Relaxed point defects in Ba6Lu2Al4O15 (P2/c)

Each is one defect in a periodic cell, named by the atoms that it adds and removes. Nearby atoms may have rearranged, and its site needn't be the most stable one. Unless it was free, the lattice is the bulk crystal's, which may come from another functional.

O in place of one Ba atom (Al16Ba23Lu8O61, charge -2), relaxed in r2SCAN:
108
Lattice="7.7887 -5.8698 -0.0074 7.7887 5.8698 -0.0074 -0.5234 0 18.2741" pbc="T T T"
O 5.978 -2.846 0.076
O 5.97 3.027 0.081
Al 1.917 1.467 0.995
Al 9.705 1.468 0.983
Ba 3.868 -1.486 1.455
Ba 11.658 -1.478 1.453
Lu 5.847 -4.397 1.617
Ba 7.984 -1.445 1.633
O 3.58 1.491 1.625
Lu 5.846 1.473 1.616
O 11.367 1.49 1.621
Ba 7.985 4.425 1.631
O 8.185 -4.328 1.91
O 8.184 1.543 1.907
O 5.815 -0.223 3.017
O 13.604 -0.223 3.002
O 5.606 -3.041 3.339
O 5.602 2.833 3.348
O 2.334 -1.079 3.402
O 10.127 -1.065 3.401
Al 5.95 -1.548 4.193
Al 5.95 4.333 4.198
O 7.671 -1.674 4.528
O 7.669 4.194 4.531
Ba 7.677 -4.524 4.607
Ba 3.777 1.074 4.584
Ba 11.569 1.091 4.585
Ba 7.661 1.353 4.584
Al 9.394 -1.549 4.891
Al 9.39 4.327 4.892
O 12.978 -1.028 5.644
O 9.735 -3.059 5.711
O 5.178 -1.087 5.653
O 9.73 2.815 5.711
O 1.752 -0.203 6.04
O 9.536 -0.211 6.039
O 7.16 -4.338 7.194
O 7.153 1.53 7.186
O 4.012 1.466 7.334
O 11.775 1.484 7.431
Ba 7.365 -1.459 7.493
Lu 9.49 1.476 7.5
Ba 7.375 4.424 7.545
Lu 1.8 1.463 7.557
Ba 3.683 -1.47 7.695
Ba 11.498 -1.505 7.667
Al 5.637 -4.406 8.118
Al 5.598 1.46 8.128
O 9.351 -2.774 8.925
O 9.383 3.018 9
O 1.511 -0.061 9.054
O 5.75 -0.027 9.061
O 9.343 0.02 9.093
O 13.478 0.007 9.12
O 5.69 2.908 9.125
O 5.688 -2.988 9.196
Al 9.448 -1.445 10.112
Al 1.635 -1.437 10.177
Ba 11.393 1.494 10.592
Ba 7.807 -4.37 10.688
O 3.307 -1.618 10.749
Lu 5.476 -1.383 10.725
Ba 7.657 1.461 10.72
Lu 5.487 4.326 10.741
O 11.074 -1.333 10.781
O 7.937 -1.543 11.037
O 7.836 4.205 10.966
O 5.644 0.184 12.229
O 13.363 0.224 12.159
O 1.532 0.069 12.315
O 5.353 -2.805 12.492
O 9.856 1.067 12.568
O 2.366 1.295 12.646
O 5.367 3.123 12.583
Al 5.732 -4.307 13.307
Al 5.663 1.568 13.32
Ba 7.422 -1.317 13.621
Ba 3.543 -1.067 13.609
Ba 11.294 -1.076 13.608
Ba 7.42 4.535 13.62
O 7.454 -4.115 13.666
O 7.396 1.71 13.731
Al 9.117 1.563 14.036
Al 9.137 -4.304 14.071
O 4.945 1.093 14.828
O 12.799 1.091 14.807
O 9.515 -2.816 14.908
O 9.505 3.038 14.909
O 9.274 0.24 15.217
O 1.494 0.256 15.238
O 6.919 -1.521 16.334
O 6.926 4.355 16.35
Ba 7.108 -4.401 16.597
Lu 1.458 -1.451 16.614
O 3.73 -1.47 16.626
O 11.52 -1.457 16.617
Lu 9.249 -1.445 16.614
Ba 7.102 1.474 16.571
Ba 11.225 1.506 16.731
Ba 3.437 1.506 16.767
Al 5.395 -1.443 17.246
Al 5.395 4.429 17.249
O 9.122 -2.996 18.166
O 13.251 0.02 18.246
O 9.128 2.873 18.162
O 1.326 0.007 18.265
O 5.465 0.016 18.256
O 9.114 0.007 18.257

O in place of one Ba atom (Al16Ba23Lu8O61, charge -4), loosely relaxed in r2SCAN:
108
Lattice="7.7887 -5.8698 -0.0074 7.7887 5.8698 -0.0074 -0.5234 0 18.2741" pbc="T T T"
O 5.93 -2.834 0.034
O 1.748 0.03 0.009
O 9.832 0.036 0.012
O 5.968 3.049 0.097
Al 9.69 -4.385 0.978
Al 9.776 1.489 0.988
Ba 3.876 -1.458 1.333
Ba 11.654 -1.477 1.427
Ba 7.932 -1.413 1.366
Lu 5.827 -4.377 1.549
Lu 5.82 1.437 1.538
Ba 7.975 4.412 1.579
O 3.558 1.47 1.65
O 11.379 1.552 1.735
O 8.195 1.506 1.845
O 8.161 -4.277 1.885
O 5.834 -0.232 2.983
O 13.616 -0.234 2.98
O 5.63 -3.073 3.346
O 5.602 2.795 3.329
O 2.322 -1.055 3.376
O 10.128 -1.04 3.393
Al 5.96 -1.557 4.149
Al 5.953 4.303 4.153
Ba 7.688 -4.523 4.497
Ba 3.776 1.051 4.547
Ba 11.593 1.075 4.538
Ba 7.689 1.308 4.49
O 7.668 4.15 4.5
O 7.663 -1.677 4.551
Al 9.388 -1.563 4.859
Al 9.385 4.31 4.85
O 5.17 -1.078 5.607
O 12.992 -1.086 5.615
O 9.734 -3.083 5.667
O 9.732 2.799 5.676
O 1.716 -0.229 6.012
O 9.536 -0.24 6.029
O 7.138 -4.36 7.116
O 7.136 1.492 7.132
O 3.968 1.446 7.394
O 11.766 1.467 7.378
Lu 9.434 -4.431 7.501
Ba 7.349 -1.478 7.461
Lu 9.519 1.44 7.458
Ba 7.357 4.395 7.46
Ba 11.48 -1.521 7.626
Ba 3.689 -1.49 7.656
Al 5.643 -4.428 8.091
Al 5.614 1.421 8.08
O 9.386 -2.789 8.873
O 1.61 -0.098 8.994
O 13.404 -0.088 8.966
O 9.37 2.99 8.953
O 5.606 -2.954 9.069
O 5.698 -0.036 9.082
O 9.371 -0.008 9.059
O 5.682 2.828 9.149
Al 9.403 -1.481 10.083
Al 9.407 4.388 10.093
Ba 3.451 1.442 10.612
Ba 11.436 1.485 10.576
O 11.063 -1.528 10.722
Lu 5.651 4.413 10.688
Lu 5.674 -1.551 10.751
O 3.269 -1.493 10.762
Ba 7.704 1.408 10.772
O 7.904 -1.389 11.012
O 7.905 4.187 11.01
O 13.25 0.142 12.057
O 5.543 0.161 12.156
O 5.271 -2.926 12.416
O 5.337 3.003 12.445
O 9.896 1.15 12.523
O 2.517 1.209 12.847
Al 5.735 -4.424 13.23
Al 5.664 1.5 13.309
Ba 11.205 -1.178 13.53
O 7.447 -4.257 13.613
O 7.396 1.687 13.638
Ba 3.575 -1.192 13.748
Ba 7.318 4.571 13.676
Ba 7.209 -1.464 13.882
Al 9.143 -4.324 14.031
Al 9.1 1.549 13.994
O 12.891 0.603 14.643
O 5.077 0.984 14.861
O 9.462 3.022 14.901
O 9.358 -2.846 14.97
O 9.311 0.229 15.15
O 1.416 0.209 15.212
O 5.334 -2.489 15.414
O 6.911 4.295 16.341
Ba 7.079 -4.308 16.5
O 11.562 -1.541 16.536
Ba 11.367 1.615 16.484
Lu 9.344 -1.399 16.631
Ba 7.151 1.438 16.626
Lu 9.172 4.436 16.634
O 7.182 -1.273 16.716
Ba 3.423 1.459 16.727
O 3.514 -1.295 16.849
Al 5.356 -1.528 16.976
Al 5.39 4.425 17.213
O 9.199 -2.977 18.182
O 5.391 0.011 18.182
O 13.225 0.02 18.213
O 9.132 2.886 18.187

O in place of one Ba atom (Al16Ba23Lu8O61, charge -1, atomic moments summing to 0.9 μB), loosely relaxed in r2SCAN:
108
Lattice="7.7887 -5.8698 -0.0074 7.7887 5.8698 -0.0074 -0.5234 0 18.2741" pbc="T T T"
O 5.989 -2.855 0.071
O 5.971 3.022 0.07
Al 1.918 1.467 0.996
Al 9.707 1.466 0.985
Ba 3.865 -1.487 1.456
Ba 11.653 -1.477 1.459
Lu 5.855 -4.398 1.619
Ba 7.99 -1.451 1.649
O 3.583 1.488 1.619
Lu 5.854 1.472 1.615
O 11.373 1.49 1.612
Ba 7.989 4.424 1.643
O 8.19 -4.333 1.913
O 8.186 1.543 1.906
O 5.811 -0.216 3.016
O 13.598 -0.217 3.003
O 5.597 -3.029 3.333
O 5.594 2.844 3.34
O 2.328 -1.085 3.403
O 10.122 -1.058 3.41
Al 5.943 -1.539 4.193
Al 5.941 4.341 4.198
O 7.663 -1.671 4.535
O 7.659 4.197 4.536
Ba 7.657 -4.513 4.621
Ba 3.763 1.08 4.57
Ba 11.553 1.097 4.578
Ba 7.647 1.359 4.592
Al 9.384 -1.539 4.898
Al 9.379 4.334 4.893
O 12.978 -1.017 5.65
O 9.728 -3.046 5.724
O 5.175 -1.074 5.655
O 9.718 2.833 5.733
O 1.739 -0.19 6.037
O 9.521 -0.202 6.05
O 7.132 -4.327 7.224
O 7.148 1.538 7.211
O 4.005 1.48 7.332
O 11.743 1.496 7.429
Ba 7.355 -1.456 7.488
Lu 1.799 1.471 7.549
Lu 9.477 1.479 7.501
Ba 7.349 4.437 7.513
Ba 3.681 -1.456 7.664
Ba 11.484 -1.497 7.652
Al 5.583 1.468 8.135
Al 13.383 1.469 8.11
O 9.33 -2.772 8.927
O 1.498 -0.069 9.028
O 9.397 3.02 9.033
O 5.733 -0.022 9.07
O 9.343 0.029 9.104
O 13.448 0.015 9.128
O 5.694 2.913 9.137
O 5.637 -2.991 9.22
Al 9.434 -1.444 10.106
Al 1.61 -1.426 10.152
Ba 7.746 -4.379 10.615
Ba 11.37 1.472 10.608
Lu 5.501 -1.372 10.741
Ba 7.644 1.468 10.711
Lu 5.454 4.322 10.745
O 3.251 -1.599 10.84
O 11.049 -1.332 10.807
O 7.893 -1.533 10.994
O 7.838 4.26 10.975
O 1.79 0.037 12.141
O 5.633 0.171 12.249
O 13.346 0.213 12.163
O 5.401 -2.812 12.487
O 9.825 1.045 12.577
O 2.346 1.276 12.574
O 5.383 3.119 12.589
Al 5.779 -4.318 13.291
Al 5.653 1.561 13.332
O 7.536 -4.212 13.551
Ba 7.491 -1.314 13.585
Ba 7.456 4.515 13.602
Ba 11.348 -1.04 13.655
Ba 3.665 -1.173 13.793
O 7.383 1.694 13.759
Al 9.177 -4.306 14.099
Al 9.109 1.556 14.051
O 4.903 1.087 14.822
O 12.847 1.164 14.812
O 9.532 -2.807 14.881
O 9.509 3.037 14.906
O 1.541 0.22 15.193
O 9.288 0.238 15.229
O 6.91 -1.521 16.304
O 6.923 4.365 16.334
Ba 7.1 -4.4 16.623
O 3.734 -1.483 16.618
O 11.519 -1.45 16.606
Lu 9.245 -1.443 16.627
Ba 7.095 1.467 16.588
Lu 9.229 4.408 16.622
Ba 3.456 1.503 16.809
Ba 11.244 1.497 16.76
Al 5.4 -1.454 17.248
Al 5.394 4.427 17.247
O 9.126 2.863 18.149
O 9.12 -3.003 18.152
O 1.32 0.018 18.245
O 13.257 0.016 18.245
O 5.469 0.005 18.255
O 9.108 0.006 18.253

O in place of one Ba atom (Al16Ba23Lu8O61, charge -3, atomic moments summing to 0.9 μB), loosely relaxed in r2SCAN:
108
Lattice="7.7887 -5.8698 -0.0074 7.7887 5.8698 -0.0074 -0.5234 0 18.2741" pbc="T T T"
O 1.754 0.004 0.002
O 5.939 -2.829 0.058
O 5.975 3.033 0.075
Al 9.681 -4.403 0.97
Al 9.73 1.461 0.972
Ba 3.856 -1.478 1.378
Ba 11.653 -1.496 1.426
Ba 7.953 -1.441 1.47
Lu 5.832 -4.388 1.564
Lu 5.823 1.443 1.558
O 3.558 1.458 1.618
Ba 7.969 4.4 1.604
O 11.368 1.506 1.654
O 8.161 -4.289 1.89
O 8.179 1.492 1.866
O 5.814 -0.244 2.971
O 13.605 -0.24 2.975
O 5.591 -3.071 3.344
O 5.588 2.8 3.317
O 2.311 -1.064 3.378
O 10.127 -1.075 3.38
Al 5.944 -1.559 4.151
Al 5.941 4.301 4.156
Ba 7.664 -4.534 4.521
O 7.657 -1.693 4.508
Ba 11.569 1.061 4.536
Ba 7.654 1.311 4.528
O 7.655 4.145 4.503
Ba 3.758 1.059 4.554
Al 9.377 -1.573 4.852
Al 9.372 4.307 4.854
O 12.979 -1.083 5.613
O 5.191 -1.047 5.615
O 9.713 -3.087 5.672
O 9.725 2.796 5.673
O 1.706 -0.229 6.011
O 9.513 -0.241 6.013
O 7.137 -4.363 7.126
O 7.141 1.505 7.16
O 3.969 1.456 7.386
O 11.77 1.46 7.36
Lu 9.432 -4.426 7.509
Ba 7.351 -1.48 7.481
Lu 9.526 1.442 7.457
Ba 7.359 4.404 7.48
Ba 3.687 -1.492 7.636
Ba 11.474 -1.52 7.619
Al 5.607 1.432 8.086
Al 13.426 1.439 8.083
O 9.393 -2.79 8.89
O 1.627 -0.095 9
O 13.389 -0.076 8.99
O 9.392 2.984 8.966
O 5.594 -2.958 9.072
O 5.68 -0.023 9.09
O 9.394 -0.002 9.065
O 5.665 2.84 9.16
Al 9.408 -1.474 10.087
Al 9.419 4.391 10.094
Ba 3.432 1.463 10.605
Ba 11.44 1.482 10.581
Lu 5.638 -1.54 10.725
Ba 7.695 1.419 10.733
Lu 5.631 4.422 10.695
O 3.275 -1.503 10.78
O 11.059 -1.521 10.753
O 7.892 -1.393 10.993
O 7.903 4.193 10.987
O 13.282 0.144 12.111
O 5.552 0.175 12.158
O 5.323 -2.898 12.427
O 5.359 3.016 12.45
O 9.882 1.092 12.517
O 2.441 1.082 12.802
Al 5.749 -4.392 13.243
Al 5.684 1.517 13.31
Ba 11.298 -1.129 13.565
Ba 7.417 4.561 13.593
O 7.454 -4.271 13.653
Ba 7.368 -1.437 13.689
Ba 3.601 -1.148 13.727
O 7.416 1.678 13.654
Al 9.159 -4.346 14.036
Al 9.128 1.54 13.994
O 12.777 0.835 14.685
O 5.039 1.042 14.85
O 9.418 -2.843 14.921
O 9.489 3.02 14.886
O 1.441 0.217 15.244
O 9.318 0.222 15.162
O 5.568 -2.336 15.471
O 6.9 4.315 16.297
Ba 7.081 -4.348 16.509
O 11.551 -1.506 16.559
Lu 9.347 -1.438 16.601
O 7.128 -1.323 16.616
Ba 7.128 1.45 16.573
Ba 11.3 1.579 16.606
Lu 9.178 4.419 16.622
Ba 3.425 1.455 16.739
O 3.54 -1.362 16.819
Al 5.335 -1.48 17.102
Al 5.398 4.42 17.215
O 9.172 -2.996 18.16
O 5.408 0.014 18.189
O 9.222 0.01 18.246
O 13.237 0.014 18.214
O 9.098 2.862 18.169

O in place of one Lu atom (Al16Ba24Lu7O61, charge -1, atomic moments summing to 1.7 μB), loosely relaxed in r2SCAN:
108
Lattice="7.7887 -5.8698 -0.0074 7.7887 5.8698 -0.0074 -0.5234 0 18.2741" pbc="T T T"
O 5.973 -2.898 0.047
O 5.954 -0.029 -0.001
O 9.632 -0.016 -0.008
O 13.741 -0.029 -0.002
O 5.905 2.978 0.068
Al 1.909 1.437 0.999
Al 9.708 1.442 1.016
Ba 3.889 -1.536 1.455
Ba 11.627 -1.453 1.577
Ba 7.934 -1.45 1.606
Lu 5.805 1.468 1.635
O 11.397 1.499 1.573
Ba 7.969 4.393 1.634
Lu 5.868 -4.425 1.651
O 3.555 1.464 1.65
O 8.127 1.559 1.833
O 8.183 -4.36 1.903
O 5.832 -0.204 3.068
O 13.609 -0.212 3.061
O 5.67 -3.01 3.291
O 2.334 -1.24 3.339
O 9.958 -0.607 3.319
O 5.577 2.856 3.336
Al 5.98 -1.557 4.202
Al 5.978 4.326 4.221
Ba 7.755 1.365 4.505
O 7.689 4.116 4.515
O 7.696 -1.645 4.585
Ba 3.79 1.006 4.618
Ba 7.933 -4.46 4.672
Al 9.432 -1.366 4.781
Ba 11.804 1.253 4.79
Al 9.412 4.249 4.855
O 10.069 -2.891 5.288
O 5.151 -1.242 5.677
O 13.049 -1.054 5.702
O 9.758 2.779 5.753
O 1.783 -0.278 5.957
O 9.548 -0.231 6.12
O 6.611 -4.266 6.842
O 4.343 1.509 7.192
O 7.267 1.485 7.198
Ba 7.26 -1.568 7.367
Ba 11.449 -1.692 7.464
Lu 9.461 1.466 7.527
Ba 7.478 4.703 7.457
Ba 3.507 -1.227 7.644
O 11.608 1.451 7.627
O 9.504 -3.54 8.011
Al 5.804 1.46 8.136
Al 13.268 1.466 8.139
O 9.04 -2.895 9.136
O 5.71 -0.005 9.147
O 9.337 2.991 9.102
O 9.313 -0.017 9.167
O 13.496 0.018 9.16
O 5.696 -3.038 9.264
O 1.526 -0.024 9.32
O 5.717 2.827 9.254
Al 9.403 -1.372 10.23
Al 9.395 4.366 10.227
Ba 3.517 1.406 10.522
Ba 11.345 1.51 10.619
O 11.055 -1.601 10.733
Ba 7.647 -4.522 10.802
Lu 5.552 -1.492 10.765
Ba 7.671 1.467 10.815
Lu 5.533 4.366 10.753
O 3.288 -1.554 10.859
O 7.903 -1.577 11.107
O 7.867 4.257 11.155
O 5.505 0.211 12.17
O 13.273 0.188 12.185
O 5.32 -2.846 12.535
O 5.296 3.037 12.528
O 9.818 0.958 12.567
O 2.092 1.058 12.579
Al 5.646 1.527 13.35
Al 5.661 -4.356 13.363
O 7.387 -4.237 13.695
Ba 7.365 -1.363 13.727
Ba 3.492 -1.088 13.694
Ba 11.277 -1.12 13.723
O 7.375 1.655 13.696
Ba 7.344 4.494 13.744
Al 9.11 -4.347 14.041
Al 9.098 1.511 14.042
O 4.933 1.025 14.837
O 12.73 1.009 14.837
O 9.441 -2.848 14.895
O 9.456 3.024 14.863
O 1.465 0.195 15.215
O 9.244 0.205 15.228
O 6.909 -1.535 16.35
O 6.896 4.311 16.375
Ba 7.096 -4.442 16.642
O 3.721 -1.506 16.592
Lu 9.239 -1.481 16.647
O 11.5 -1.494 16.577
Lu 9.245 4.377 16.633
Ba 7.097 1.44 16.666
Ba 3.422 1.477 16.799
Ba 11.219 1.464 16.812
Al 5.375 -1.48 17.248
Al 5.354 4.391 17.27
O 9.124 2.833 18.15
O 9.116 -3.024 18.17
O 1.323 -0.011 18.243

O in place of one Lu atom (Al16Ba24Lu7O61, charge -3), loosely relaxed in r2SCAN:
108
Lattice="7.7887 -5.8698 -0.0074 7.7887 5.8698 -0.0074 -0.5234 0 18.2741" pbc="T T T"
O 5.972 -2.914 0.022
O 13.761 -0.044 -0.001
O 5.903 2.964 0.044
Al 1.898 1.431 0.994
Al 9.696 1.426 1.011
Ba 3.876 -1.552 1.449
O 11.407 1.485 1.496
Ba 7.911 -1.46 1.591
Ba 11.598 -1.455 1.628
O 3.555 1.46 1.612
Lu 5.802 1.464 1.63
Lu 5.856 -4.448 1.654
Ba 7.953 4.387 1.659
O 8.103 1.577 1.799
O 8.171 -4.368 1.889
O 5.812 -0.206 3.044
O 13.583 -0.212 3.087
O 5.678 -2.999 3.218
O 9.849 -0.505 3.214
O 2.299 -1.29 3.307
O 5.586 2.871 3.286
Al 5.96 -1.571 4.168
Al 5.956 4.311 4.242
Ba 7.795 1.367 4.496
O 7.674 4.105 4.515
O 7.669 -1.607 4.561
Ba 7.981 -4.421 4.699
Al 9.426 -1.334 4.68
Ba 3.816 0.989 4.654
Al 9.405 4.234 4.85
O 10.089 -2.882 5.009
Ba 11.929 1.295 4.981
O 5.049 -1.365 5.598
O 12.998 -1.168 5.727
O 9.759 2.769 5.754
O 1.765 -0.279 5.928
O 9.556 -0.224 6.049
O 6.464 -4.277 6.712
O 4.317 1.394 7.193
O 7.265 1.497 7.214
Ba 7.19 -1.469 7.349
Ba 11.191 -2.02 7.358
Ba 7.412 4.674 7.444
Lu 9.457 1.425 7.547
Ba 3.478 -1.192 7.653
O 11.585 1.467 7.708
Al 5.764 1.482 8.11
Al 13.271 1.49 8.118
O 8.754 -3.173 8.361
O 9.348 2.957 9.13
O 5.676 -2.996 9.239
O 5.736 0.047 9.203
O 9.304 -0.025 9.185
O 13.579 0.08 9.172
O 5.687 2.872 9.227
O 1.583 -0.075 9.308
O 9.732 -2.906 9.439
Al 9.417 4.344 10.235
Al 9.465 -1.354 10.289
Ba 7.776 -4.421 10.603
Ba 3.597 1.345 10.563
Ba 11.368 1.503 10.596
Lu 13.327 -1.447 10.721
Lu 5.599 -1.491 10.759
Ba 7.679 1.477 10.782
O 3.31 -1.56 10.902
O 11.101 -1.342 10.96
O 7.908 -1.53 11.118
O 7.887 4.237 11.157
O 5.557 0.189 12.238
O 13.375 0.213 12.201
O 5.365 -2.812 12.548
O 5.332 3.036 12.518
O 2.125 1.01 12.616
O 9.823 1.032 12.581
Al 5.726 -4.323 13.35
Al 5.671 1.543 13.373
O 7.431 -4.178 13.745
Ba 7.419 -1.352 13.695
Ba 3.52 -1.102 13.699
Ba 11.325 -1.064 13.689
Ba 7.395 4.533 13.682
O 7.385 1.687 13.756
Al 9.15 -4.336 14.053
Al 9.108 1.54 14.06
O 12.752 1.067 14.823
O 9.509 -2.835 14.896
O 4.933 1.064 14.858
O 9.482 3.04 14.887
O 1.477 0.214 15.246
O 9.265 0.219 15.233
O 6.907 -1.538 16.333
O 6.888 4.315 16.35
Ba 7.091 -4.444 16.626
O 3.717 -1.499 16.599
Lu 9.254 -1.479 16.639
O 11.498 -1.47 16.599
Lu 9.23 4.382 16.634
Ba 7.097 1.442 16.66
Ba 3.42 1.477 16.812
Ba 11.223 1.467 16.816
Al 5.376 -1.487 17.236
Al 5.357 4.386 17.268
O 9.114 2.827 18.141
O 9.101 -3.033 18.155
O 1.308 -0.02 18.248
O 9.082 -0.021 18.248
O 5.437 -0.04 18.264

O in place of one Lu atom (Al16Ba24Lu7O61, charge -5), loosely relaxed in r2SCAN:
108
Lattice="7.7887 -5.8698 -0.0074 7.7887 5.8698 -0.0074 -0.5234 0 18.2741" pbc="T T T"
O 5.976 -2.956 0.045
O 13.75 -0.091 0.041
O 9.659 2.834 -0.007
O 5.889 -0.098 0.078
O 9.676 -0.056 0.098
O 5.802 2.921 0.052
Al 1.891 1.412 1.054
Al 9.737 1.218 1.469
O 11.528 1.5 1.47
Ba 3.824 -1.592 1.596
O 3.542 1.338 1.636
O 7.933 1.498 1.639
Ba 7.915 4.247 1.596
Lu 5.889 -4.451 1.689
Ba 7.969 -1.532 1.737
Ba 11.561 -1.449 1.715
Lu 5.733 1.419 1.691
O 8.142 -4.559 1.892
O 9.778 0.17 3.044
O 5.803 -2.81 3.129
O 5.795 3.068 3.155
O 5.596 -0.024 3.333
O 13.424 -0.026 3.287
O 9.917 3.433 3.302
O 9.966 -2.478 3.402
Al 5.967 -1.469 4.274
Al 6.006 4.437 4.263
Ba 7.89 1.452 4.42
O 7.685 -1.291 4.547
Ba 8.055 -4.342 4.647
O 7.717 4.52 4.593
Al 9.47 -1.354 4.709
Ba 11.766 1.573 4.822
Ba 3.888 1.812 4.813
Al 9.45 4.237 4.77
O 2.284 -0.114 5.277
O 12.943 -1.634 5.729
O 5.204 -1.844 5.763
O 9.773 0.033 5.851
O 9.598 -2.643 5.989
O 9.577 3.092 6.107
O 6.695 -4.548 6.897
O 7.251 1.449 7.198
Ba 7.488 -1.839 7.418
O 4.251 1.451 7.397
Ba 3.523 -1.113 7.505
Ba 7.372 4.516 7.46
Lu 9.449 1.42 7.557
Ba 11.288 -1.731 7.665
O 11.627 1.413 7.678
Al 13.301 1.386 8.148
Al 5.795 1.412 8.159
O 1.471 -0.173 9.221
O 9.308 -0.085 9.189
O 5.772 -0.045 9.195
O 13.491 -0.038 9.225
O 9.328 2.847 9.233
O 5.754 -3.117 9.302
O 9.316 -2.934 9.327
O 5.777 2.78 9.335
Al 9.397 4.295 10.229
Al 9.391 -1.487 10.273
Ba 3.449 1.399 10.394
Ba 11.348 1.439 10.599
Ba 7.734 -4.501 10.699
Lu 5.569 -1.508 10.764
Ba 7.686 1.385 10.848
Lu 5.533 4.35 10.812
O 3.291 -1.548 10.875
O 11.076 -1.456 10.909
O 7.881 -1.468 11.239
O 7.909 4.241 11.238
O 5.474 0.182 12.218
O 13.302 0.166 12.256
O 5.304 -2.852 12.584
O 2.108 1.086 12.614
O 5.291 3.037 12.63
O 9.868 1.05 12.67
Al 5.667 -4.362 13.402
Al 5.622 1.494 13.397
O 7.386 -4.225 13.75
Ba 3.437 -1.104 13.674
Ba 11.24 -1.084 13.736
O 7.356 1.615 13.734
Ba 7.305 -1.36 13.807
Ba 7.327 4.476 13.796
Al 9.107 -4.352 14.077
Al 9.065 1.508 14.127
O 4.909 0.952 14.872
O 12.736 1.032 14.897
O 9.41 3.018 14.939
O 9.431 -2.861 14.956
O 1.451 0.17 15.238
O 9.212 0.192 15.299
O 6.906 -1.538 16.435
O 6.871 4.271 16.439
O 3.71 -1.542 16.619
O 11.473 -1.498 16.573
Ba 7.084 -4.485 16.691
Lu 9.232 -1.488 16.732
Lu 9.248 4.334 16.715
Ba 3.416 1.421 16.847
Ba 7.175 1.404 16.963
Ba 11.169 1.437 16.978
Al 5.352 -1.518 17.306
Al 5.304 4.352 17.297
O 9.081 -3.063 18.211
O 1.31 -0.017 18.253

O in place of one Lu atom (Al16Ba24Lu7O61, charge -2, atomic moments summing to 0.9 μB), loosely relaxed in r2SCAN:
108
Lattice="7.7887 -5.8698 -0.0074 7.7887 5.8698 -0.0074 -0.5234 0 18.2741" pbc="T T T"
O 5.976 -2.902 0.029
O 13.745 -0.031 -0.006
O 5.898 2.977 0.05
Al 1.902 1.439 0.994
Al 9.705 1.433 1.012
Ba 3.88 -1.542 1.456
O 11.407 1.499 1.52
Lu 5.857 -4.432 1.647
Ba 7.921 -1.441 1.584
Ba 11.602 -1.446 1.62
O 3.551 1.469 1.624
Lu 5.796 1.473 1.624
Ba 7.971 4.391 1.638
O 8.108 1.576 1.793
O 8.17 -4.361 1.884
O 5.819 -0.201 3.051
O 13.599 -0.212 3.063
O 5.675 -2.999 3.247
O 2.319 -1.256 3.328
O 9.886 -0.499 3.265
O 5.587 2.869 3.296
Al 5.978 -1.56 4.175
Al 5.978 4.318 4.22
Ba 7.8 1.365 4.474
O 7.69 4.109 4.507
O 7.691 -1.612 4.555
Ba 7.985 -4.425 4.673
Al 9.437 -1.337 4.71
Ba 3.829 1.016 4.667
Ba 11.911 1.287 4.919
Al 9.414 4.245 4.856
O 10.096 -2.871 5.094
O 5.13 -1.305 5.651
O 13.037 -1.129 5.707
O 9.77 2.77 5.753
O 1.765 -0.275 5.949
O 9.549 -0.243 6.09
O 6.528 -4.246 6.753
O 4.29 1.439 7.241
O 7.263 1.48 7.185
Ba 7.19 -1.499 7.314
Ba 11.318 -1.917 7.35
Ba 7.429 4.69 7.43
Lu 9.457 1.436 7.53
Ba 3.489 -1.175 7.656
O 11.597 1.442 7.688
Al 5.778 1.472 8.106
Al 13.28 1.481 8.117
O 8.769 -3.383 8.384
O 9.325 2.985 9.115
O 5.699 -3.01 9.246
O 5.75 0.029 9.188
O 9.278 -0.049 9.181
O 13.573 0.069 9.179
O 5.728 2.857 9.235
O 9.655 -2.91 9.31
O 1.553 -0.007 9.317
Al 9.393 4.374 10.22
Al 9.432 -1.335 10.325
Ba 3.619 1.383 10.582
Ba 11.364 1.514 10.586
Lu 5.546 4.407 10.732
Ba 7.702 -4.476 10.767
Lu 5.571 -1.491 10.759
Ba 7.666 1.493 10.787
O 3.289 -1.525 10.859
O 11.078 -1.462 10.892
O 7.893 -1.598 11.112
O 7.876 4.268 11.158
O 5.546 0.191 12.218
O 13.326 0.206 12.195
O 5.329 -2.83 12.535
O 5.329 3.024 12.505
O 2.112 1.042 12.599
O 9.814 0.977 12.558
Al 5.687 -4.335 13.359
Al 5.671 1.535 13.367
O 7.406 -4.197 13.714
Ba 7.383 -1.353 13.727
Ba 3.51 -1.098 13.709
Ba 11.316 -1.098 13.709
O 7.388 1.679 13.727
Ba 7.359 4.51 13.721
Al 9.127 -4.339 14.049
Al 9.111 1.523 14.042
O 12.743 1.044 14.834
O 4.928 1.055 14.846
O 9.47 -2.838 14.894
O 9.476 3.031 14.866
O 1.466 0.203 15.223
O 9.259 0.211 15.222
O 6.911 -1.534 16.338
O 6.897 4.313 16.361
Ba 7.094 -4.446 16.647
O 3.722 -1.496 16.589
Lu 9.254 -1.477 16.643
O 11.503 -1.476 16.577
Lu 9.245 4.381 16.633
Ba 7.098 1.446 16.672
Ba 3.423 1.482 16.81
Ba 11.222 1.47 16.819
Al 5.377 -1.481 17.238
Al 5.357 4.393 17.265
O 9.125 2.829 18.137
O 9.106 -3.025 18.16
O 1.32 -0.008 18.237
O 9.102 -0.017 18.25
O 5.436 -0.033 18.265
